Relaxed structures: InAs/Al0.6875Ga0.3125P0.0625Sb0.9375 on InAs(001)

Each layer is strained to the substrate's lattice, and an alloy is one quasirandom cell.

Bulk Al0.6875Ga0.3125P0.0625Sb0.9375, strained in its (001) plane (11 Al, 5 Ga, 1 P and 15 Sb atoms), relaxed in r2SCAN+rVV10:
32
Lattice="8.6069 0 0 0 8.6069 0 0 0 12.2367" pbc="T T T"
Al 0.003 0 0.765
Al 4.3 0.024 0.791
Ga 0.002 4.301 0.76
Al 4.3 4.281 0.793
Sb 2.129 0.037 2.336
Sb 6.478 0.034 2.332
Sb 2.117 4.269 2.331
Sb 6.489 4.271 2.327
Al 2.14 6.457 3.823
Al 6.469 6.457 3.823
Al 1.987 2.152 3.955
Al 6.618 2.152 3.953
Sb 4.301 2.157 5.334
P 0.001 2.143 5.362
Sb 0.001 6.461 5.378
Sb 4.304 6.453 5.357
Ga 0.004 0.142 6.784
Al 0.003 4.14 6.76
Al 4.305 0.015 6.884
Al 4.304 4.291 6.892
Sb 2.122 0.03 8.386
Sb 6.491 0.036 8.378
Sb 2.121 4.277 8.38
Sb 6.492 4.271 8.373
Ga 2.145 2.158 9.94
Ga 6.463 2.158 9.938
Ga 2.118 6.452 9.901
Al 6.479 6.451 9.901
Sb 0 2.159 11.468
Sb 4.304 2.152 11.454
Sb 0.003 6.447 11.471
Sb 4.292 6.456 11.457

A superlattice of the two layers (18 Al, 24 As, 6 Ga, 24 In, 2 P and 22 Sb atoms), relaxed in r2SCAN:
96
Lattice="8.6069 0 0 0 8.6069 0 0 0 36.6061" pbc="T T T"
In -0.001 0.123 0.657
In -0.001 4.182 0.658
In 4.304 0.022 0.781
In 4.304 4.282 0.79
As 2.117 0.031 2.246
As 6.489 0.031 2.247
As 2.116 4.274 2.249
As 6.491 4.274 2.25
In 2.116 6.456 3.746
In 6.491 6.456 3.747
In 2.147 2.151 3.808
In 6.46 2.151 3.809
As 4.303 6.455 5.247
As 0 2.151 5.333
As 4.303 2.152 5.319
As 0 6.456 5.315
In 0 4.308 6.844
In 4.303 4.321 6.818
In 0 8.603 6.845
In 4.303 8.589 6.818
As 2.158 4.309 8.358
As 6.449 4.309 8.358
As 2.158 8.602 8.358
As 6.449 8.602 8.358
In 2.154 2.152 9.882
In 6.453 2.152 9.882
In 2.153 6.455 9.888
In 6.454 6.455 9.888
As 0 2.151 11.413
As 4.303 2.151 11.41
As 0 6.456 11.412
As 4.303 6.456 11.412
In 4.303 0 12.936
In 0 4.308 12.942
In 4.303 4.304 12.933
In 0 8.602 12.944
As 2.158 4.311 14.463
As 6.449 4.311 14.463
As 2.157 8.6 14.468
As 6.45 8.6 14.467
In 2.151 2.155 15.976
In 6.456 2.155 15.976
In 2.17 6.452 16.006
In 6.437 6.452 16.005
As 0 2.157 17.511
As 4.304 2.152 17.522
As 0 6.451 17.519
As 4.304 6.455 17.599
Al 0 0.001 18.799
Ga 0 4.304 18.836
Al 4.304 0.04 18.866
Al 4.304 4.265 18.863
Sb 2.119 0.038 20.385
Sb 6.488 0.039 20.388
Sb 2.123 4.267 20.396
Sb 6.485 4.267 20.398
Al 2.139 6.462 21.875
Al 6.47 6.462 21.877
Al 1.982 2.146 22.012
Al 6.624 2.146 22.017
P 0.002 2.141 23.426
Sb 4.299 2.155 23.391
Sb 0.002 6.458 23.432
Sb 4.304 6.454 23.411
Ga 0.005 0.138 24.844
Al 0.004 4.14 24.82
Al 4.304 0.014 24.942
Al 4.304 4.291 24.947
Sb 2.123 0.027 26.447
Sb 6.489 0.033 26.437
Sb 2.122 4.278 26.44
Sb 6.49 4.273 26.431
Ga 2.144 2.158 28.002
Ga 6.463 2.157 27.998
Ga 2.118 6.451 27.967
Al 6.479 6.452 27.964
Sb -0.001 2.157 29.533
Sb 4.304 2.15 29.515
Sb 0.002 6.448 29.536
Sb 4.293 6.457 29.523
Al 4.3 0.025 31.094
Ga 0.002 4.302 31.064
Al 4.299 4.279 31.089
Al 0.003 8.606 31.072
Sb 2.132 0.039 32.644
Sb 6.475 0.035 32.638
Sb 2.122 4.266 32.632
Sb 6.482 4.269 32.627
Al 2.153 6.453 34.126
Al 6.453 6.453 34.125
Al 1.98 2.156 34.269
Al 6.625 2.155 34.263
Sb 4.304 2.157 35.622
P 8.605 2.153 35.645
Sb 0 6.456 35.644
Sb 4.304 6.451 35.661
